Relaxed crystal structures

Sr2FeTiO6 (P4/mmm), relaxed in r2SCAN+U:
{"group": "P4/mmm", "cell": {"a": 3.892, "c": 7.72}, "sites": [["Sr", "2h", 0.5, 0.5, 0.2445], ["Fe", "1a", 0, 0, 0], ["Ti", "1b", 0, 0, 0.5], ["O", "2f", 0, 0.5, 0], ["O", "2e", 0, 0.5, 0.5], ["O", "2g", 0, 0, 0.2469]]}

Sr2FeTiO6 (P4/mmm), relaxed in r2SCAN+U:
{"group": "P4/mmm", "cell": {"a": 3.885, "c": 15.503}, "sites": [["Sr", "1c", 0.5, 0.5, 0], ["Sr", "2h", 0.5, 0.5, 0.2458], ["Sr", "1d", 0.5, 0.5, 0.5], ["Fe", "2g", 0, 0, 0.1236], ["Ti", "2g", 0, 0, 0.3735], ["O", "1a", 0, 0, 0], ["O", "4i", 0, 0.5, 0.1233], ["O", "2g", 0, 0, 0.2471], ["O", "4i", 0, 0.5, 0.3738], ["O", "1b", 0, 0, 0.5]]}

Sr2FeTiO6 (P4/mmm), relaxed in r2SCANh:
{"group": "P4/mmm", "cell": {"a": 3.866, "c": 15.42}, "sites": [["Sr", "1c", 0.5, 0.5, 0], ["Sr", "2h", 0.5, 0.5, 0.2456], ["Sr", "1d", 0.5, 0.5, 0.5], ["Fe", "2g", 0, 0, 0.1233], ["Ti", "2g", 0, 0, 0.3733], ["O", "1a", 0, 0, 0], ["O", "4i", 0, 0.5, 0.1227], ["O", "2g", 0, 0, 0.2464], ["O", "4i", 0, 0.5, 0.3735], ["O", "1b", 0, 0, 0.5]]}

BaSr3Fe2Ti2O12 (P4/mmm), relaxed in r2SCAN+U:
{"group": "P4/mmm", "cell": {"a": 3.909, "c": 15.618}, "sites": [["Ba", "1c", 0.5, 0.5, 0], ["Sr", "2h", 0.5, 0.5, 0.249], ["Sr", "1d", 0.5, 0.5, 0.5], ["Fe", "2g", 0, 0, 0.1275], ["Ti", "2g", 0, 0, 0.375], ["O", "1a", 0, 0, 0], ["O", "4i", 0, 0.5, 0.1297], ["O", "2g", 0, 0, 0.25], ["O", "4i", 0, 0.5, 0.3754], ["O", "1b", 0, 0, 0.5]]}

BaLaCuTiO6 (P4/mmm), relaxed in r2SCAN+U:
{"group": "P4/mmm", "cell": {"a": 3.92, "c": 15.934}, "sites": [["La", "1c", 0.5, 0.5, 0], ["Ba", "2h", 0.5, 0.5, 0.2367], ["La", "1d", 0.5, 0.5, 0.5], ["Cu", "2g", 0, 0, 0.1192], ["Ti", "2g", 0, 0, 0.3727], ["O", "1a", 0, 0, 0], ["O", "4i", 0, 0.5, 0.1141], ["O", "2g", 0, 0, 0.2566], ["O", "4i", 0, 0.5, 0.3856], ["O", "1b", 0, 0, 0.5]]}

Ba4La4Cu4Ti4O23 (P4/mmm), relaxed in r2SCAN+U:
{"group": "P4/mmm", "cell": {"a": 5.56, "c": 15.894}, "sites": [["La", "2f", 0, 0.5, 0], ["Ba", "4i", 0, 0.5, 0.2346], ["La", "2e", 0, 0.5, 0.5], ["Cu", "2g", 0, 0, 0.1144], ["Cu", "2h", 0.5, 0.5, 0.1171], ["Ti", "2g", 0, 0, 0.3731], ["Ti", "2h", 0.5, 0.5, 0.3722], ["O", "1c", 0.5, 0.5, 0], ["O", "8r", 0.2385, 0.2385, 0.1058], ["O", "2g", 0, 0, 0.2598], ["O", "2h", 0.5, 0.5, 0.2528], ["O", "8r", 0.2513, 0.2513, 0.3851], ["O", "1b", 0, 0, 0.5], ["O", "1d", 0.5, 0.5, 0.5]]}

SrLaCuTiO6 (Pmma), relaxed in r2SCAN+U:
{"group": "Pmma", "cell": {"a": 5.478, "b": 15.618, "c": 5.514}, "sites": [["La", "2e", 0.25, 0, 0.7485], ["Sr", "4k", 0.25, 0.233, 0.7465], ["La", "2f", 0.25, 0.5, 0.7464], ["Cu", "4k", 0.25, 0.1218, 0.2493], ["Ti", "4k", 0.25, 0.3685, 0.2505], ["O", "2e", 0.25, 0, 0.2903], ["O", "4g", 0, 0.1099, 0], ["O", "4h", 0, 0.1278, 0.5], ["O", "4k", 0.25, 0.2524, 0.2087], ["O", "4g", 0, 0.394, 0], ["O", "4h", 0, 0.3676, 0.5], ["O", "2f", 0.25, 0.5, 0.3052]]}

BaLaCuTiO6 (Pma2), relaxed in r2SCAN+U:
{"group": "Pma2", "cell": {"a": 5.538, "b": 5.561, "c": 15.926}, "sites": [["La", "2c", 0.25, 0.749, 0], ["Ba", "2c", 0.25, 0.749, 0.2363], ["Ba", "2c", 0.25, 0.7527, 0.4991], ["La", "2c", 0.25, 0.7541, 0.7605], ["Cu", "2c", 0.25, 0.2525, 0.1137], ["Ti", "2c", 0.25, 0.2502, 0.3653], ["Ti", "2c", 0.25, 0.2481, 0.6301], ["Cu", "2c", 0.25, 0.2494, 0.8758], ["O", "2c", 0.25, 0.2959, -0.0072], ["O", "2a", 0, 0, 0.1023], ["O", "2b", 0, 0.5, 0.1143], ["O", "2c", 0.25, 0.2416, 0.2507], ["O", "2a", 0, 0, 0.3786], ["O", "2b", 0, 0.5, 0.3744], ["O", "2c", 0.25, 0.2651, 0.5133], ["O", "2a", 0, 0, 0.6332], ["O", "2b", 0, 0.5, 0.6496], ["O", "2c", 0.25, 0.1997, 0.7566], ["O", "2a", 0, 0, 0.8874], ["O", "2b", 0, 0.5, 0.8618]]}

Ba2SrLa2Cu2Ti3O15 (Pma2), relaxed in r2SCAN+U:
{"group": "Pma2", "cell": {"a": 5.528, "b": 5.543, "c": 20.028}, "sites": [["La", "2c", 0.25, 0.7472, 0], ["Ba", "2c", 0.25, 0.7499, 0.1896], ["Ba", "2c", 0.25, 0.7463, 0.4023], ["La", "2c", 0.25, 0.7444, 0.6114], ["Sr", "2c", 0.25, 0.7475, 0.8182], ["Cu", "2c", 0.25, 0.2512, 0.0929], ["Ti", "2c", 0.25, 0.2482, 0.2946], ["Ti", "2c", 0.25, 0.2517, 0.5094], ["Ti", "2c", 0.25, 0.2501, 0.7129], ["Cu", "2c", 0.25, 0.2485, 0.9039], ["O", "2c", 0.25, 0.2799, -0.0025], ["O", "2a", 0, 0, 0.0867], ["O", "2b", 0, 0.5, 0.0928], ["O", "2c", 0.25, 0.2476, 0.2046], ["O", "2a", 0, 0, 0.3055], ["O", "2b", 0, 0.5, 0.3062], ["O", "2c", 0.25, 0.2358, 0.4176], ["O", "2a", 0, 0, 0.5263], ["O", "2b", 0, 0.5, 0.5138], ["O", "2c", 0.25, 0.2961, 0.612], ["O", "2a", 0, 0, 0.6949], ["O", "2b", 0, 0.5, 0.7127], ["O", "2c", 0.25, 0.2137, 0.8038], ["O", "2a", 0, 0, 0.9123], ["O", "2b", 0, 0.5, 0.9007]]}

BaLaCuTiO6 (P4/mmm), relaxed in r2SCANh:
{"group": "P4/mmm", "cell": {"a": 3.912, "c": 15.836}, "sites": [["La", "1c", 0.5, 0.5, 0], ["Ba", "2h", 0.5, 0.5, 0.237], ["La", "1d", 0.5, 0.5, 0.5], ["Cu", "2g", 0, 0, 0.1195], ["Ti", "2g", 0, 0, 0.3724], ["O", "1a", 0, 0, 0], ["O", "4i", 0, 0.5, 0.1147], ["O", "2g", 0, 0, 0.2563], ["O", "4i", 0, 0.5, 0.3852], ["O", "1b", 0, 0, 0.5]]}

Ba2SrLa2Cu2Ti3O15 (Pc), relaxed in r2SCAN+U:
{"group": "Pc", "cell": {"a": 20.097, "b": 5.531, "c": 5.521, "beta": 90.06}, "sites": [["La", "2a", 0, 0.7474, 0.25], ["Ba", "2a", 0.1894, 0.7499, 0.2508], ["Ba", "2a", 0.4024, 0.7474, 0.252], ["La", "2a", 0.6115, 0.745, 0.2567], ["Sr", "2a", 0.8188, 0.7501, 0.2508], ["Cu", "2a", 0.0929, 0.2509, 0.2506], ["Ti", "2a", 0.2946, 0.2487, 0.2513], ["Ti", "2a", 0.5098, 0.2511, 0.2536], ["Ti", "2a", 0.7135, 0.251, 0.2514], ["Cu", "2a", 0.9042, 0.2494, 0.2505], ["O", "2a", -0.0023, 0.2742, 0.2507], ["O", "2a", 0.0874, -0.0009, 0.0015], ["O", "2a", 0.0924, 0.499, -0.0004], ["O", "2a", 0.205, 0.2479, 0.2509], ["O", "2a", 0.306, -0.0007, 0.0021], ["O", "2a", 0.3064, 0.4995, 0.0009], ["O", "2a", 0.4184, 0.2401, 0.2509], ["O", "2a", 0.5248, 0.0149, -0.0133], ["O", "2a", 0.516, 0.5182, 0.0196], ["O", "2a", 0.613, 0.2844, 0.2461], ["O", "2a", 0.6991, -0.034, 0.0309], ["O", "2a", 0.7115, 0.4608, -0.0425], ["O", "2a", 0.8044, 0.2244, 0.2518], ["O", "2a", 0.9114, 0.0036, -0.0031], ["O", "2a", 0.9026, 0.5031, 0.0036]]}

Sr2FeTiO6 (R-3m), relaxed in r2SCAN+U:
{"group": "R-3m", "cell": {"a": 5.489, "c": 26.864}, "sites": [["Sr", "3a", 0, 0, 0], ["Sr", "6c", 0, 0, 0.2515], ["Sr", "3b", 0, 0, 0.5], ["Fe", "6c", 0, 0, 0.3751], ["Ti", "6c", 0, 0, 0.1245], ["O", "9e", 0.5, 0, 0], ["O", "9d", 0.5, 0, 0.5], ["O", "18h", 0.499, 0.501, 0.2506]]}

Sr2FeTiO6 (P4/mmm), relaxed in r2SCAN+U:
{"group": "P4/mmm", "cell": {"a": 3.888, "c": 23.212}, "sites": [["Sr", "2h", 0.5, 0.5, 0.0823], ["Sr", "2h", 0.5, 0.5, 0.2457], ["Sr", "2h", 0.5, 0.5, 0.4153], ["Fe", "1a", 0, 0, 0], ["Fe", "2g", 0, 0, 0.1648], ["Ti", "2g", 0, 0, 0.3312], ["Ti", "1b", 0, 0, 0.5], ["O", "2f", 0, 0.5, 0], ["O", "2g", 0, 0, 0.0836], ["O", "4i", 0, 0.5, 0.1649], ["O", "2g", 0, 0, 0.2466], ["O", "4i", 0, 0.5, 0.3314], ["O", "2g", 0, 0, 0.4155], ["O", "2e", 0, 0.5, 0.5]]}
